Relaxed structures from a DFT study of the reaction GeH3SiH3(g) + H* → SiH3* + GeH4(g) (exchange with a surface group; the two bonds swap partners) at a surface Ge atom next to Ge on H-covered Si(001)-2×1

They can include metastable forms, forms that only their symmetry keeps from distorting, and reference structures, such as a clean host or a free molecule. Many lattices were held, and may come from another functional. Learned potentials proposed many of the starting structures, and made any amorphous part.

A slab (2 Ge, 50 H and 111 Si atoms), relaxed in r2SCAN+rVV10 with the first 64 atoms held:
163
Lattice="15.3748 0 0 0 15.3748 0 0 0 27.5" pbc="T T F"
H 1.922 0.789 6
H 5.766 0.789 6
H 9.609 0.789 6
H 13.453 0.789 6
H 1.922 3.055 6
H 5.766 3.055 6
H 9.609 3.055 6
H 13.453 3.055 6
H 1.922 4.633 6
H 5.766 4.633 6
H 9.609 4.633 6
H 13.453 4.633 6
H 1.922 6.899 6
H 5.766 6.899 6
H 9.609 6.899 6
H 13.453 6.899 6
H 1.922 8.476 6
H 5.766 8.476 6
H 9.609 8.476 6
H 13.453 8.476 6
H 1.922 10.742 6
H 5.766 10.742 6
H 9.609 10.742 6
H 13.453 10.742 6
H 1.922 12.32 6
H 5.766 12.32 6
H 9.609 12.32 6
H 13.453 12.32 6
H 1.922 14.586 6
H 5.766 14.586 6
H 9.609 14.586 6
H 13.453 14.586 6
Si 1.922 1.922 6.968
Si 5.766 1.922 6.968
Si 9.609 1.922 6.968
Si 13.453 1.922 6.968
Si 1.922 5.766 6.968
Si 5.766 5.766 6.968
Si 9.609 5.766 6.968
Si 13.453 5.766 6.968
Si 1.922 9.609 6.968
Si 5.766 9.609 6.968
Si 9.609 9.609 6.968
Si 13.453 9.609 6.968
Si 1.922 13.453 6.968
Si 5.766 13.453 6.968
Si 9.609 13.453 6.968
Si 13.453 13.453 6.968
Si 0 1.922 8.327
Si 3.844 1.922 8.327
Si 7.687 1.922 8.327
Si 11.531 1.922 8.327
Si 0 5.766 8.327
Si 3.844 5.766 8.327
Si 7.687 5.766 8.327
Si 11.531 5.766 8.327
Si 0 9.609 8.327
Si 3.844 9.609 8.327
Si 7.687 9.609 8.327
Si 11.531 9.609 8.327
Si 0 13.453 8.327
Si 3.844 13.453 8.327
Si 7.687 13.453 8.327
Si 11.531 13.453 8.327
Si 3.876 0 9.682
Si 7.654 0 9.682
Si 11.565 0 9.682
Si 15.342 0 9.682
Si 3.876 3.843 9.681
Si 7.655 3.844 9.682
Si 11.564 3.843 9.682
Si 15.343 3.843 9.681
Si 3.877 7.687 9.684
Si 7.656 7.687 9.685
Si 11.562 7.688 9.685
Si 15.34 7.687 9.684
Si 3.876 11.532 9.681
Si 7.655 11.531 9.683
Si 11.564 11.531 9.682
Si 15.343 11.532 9.681
Si 1.922 0 10.955
Si 9.609 0 10.952
Si 1.922 3.844 10.954
Si 9.61 3.844 10.955
Si 1.921 7.688 10.955
Si 9.609 7.687 10.962
Si 1.922 11.531 10.954
Si 9.61 11.531 10.956
Si 5.765 0 11.122
Si 13.453 0 11.122
Si 5.764 3.842 11.121
Si 13.454 3.841 11.119
Si 5.767 7.687 11.125
Si 13.45 7.687 11.126
Si 5.764 11.533 11.12
Si 13.454 11.534 11.12
Si 1.922 1.922 12.268
Si 9.609 1.921 12.266
Si 1.922 5.765 12.269
Si 9.61 5.762 12.274
Si 1.922 9.61 12.269
Si 9.609 9.612 12.275
Si 1.922 13.453 12.269
Si 9.609 13.454 12.266
Si 5.765 1.921 12.522
Si 13.453 1.921 12.523
Si 5.763 5.762 12.523
Si 13.454 5.76 12.521
Si 5.763 9.613 12.522
Si 13.455 9.615 12.521
Si 5.765 13.454 12.522
Si 13.453 13.453 12.524
Si 0.11 1.921 13.761
Si 3.734 1.922 13.761
Si 7.797 1.917 13.758
Si 11.421 1.916 13.758
Si 7.794 5.744 13.758
Si 11.427 5.736 13.759
Si 0.109 5.763 13.761
Si 3.733 5.766 13.763
Si 0.109 9.611 13.76
Si 3.733 9.61 13.763
Si 7.792 9.632 13.759
Si 11.426 9.637 13.759
Si 0.11 13.453 13.762
Si 3.735 13.453 13.761
Si 7.796 13.459 13.758
Si 11.421 13.459 13.76
Si 0.719 0 14.98
Si 3.126 0.001 14.979
Si 8.405 0.001 14.978
Si 10.812 0 14.979
Si 0.719 3.842 14.98
Si 3.126 3.843 14.98
Si 8.403 3.831 14.982
Si 10.811 3.827 14.984
Si 0.713 7.687 14.976
Si 3.12 7.688 14.98
Ge 8.351 7.688 15.043
Ge 10.848 7.687 15.015
Si 0.719 11.531 14.98
Si 3.127 11.532 14.98
Si 8.403 11.546 14.982
Si 10.811 11.546 14.984
H 0.185 0 16.373
H 3.66 0 16.373
H 7.868 -0.001 16.371
H 11.347 0.002 16.372
H 0.184 3.842 16.373
H 3.662 3.843 16.374
H 7.863 3.828 16.374
H 11.352 3.825 16.375
H 0.18 7.686 16.37
H 3.64 7.688 16.378
H 11.406 7.687 16.45
H 0.183 11.531 16.373
H 3.663 11.532 16.374
H 7.864 11.549 16.374
H 11.348 11.542 16.377
H 6.077 7.585 17.306
Si 7.559 7.664 17.276
H 8.123 6.485 17.982
H 7.993 8.9 17.974
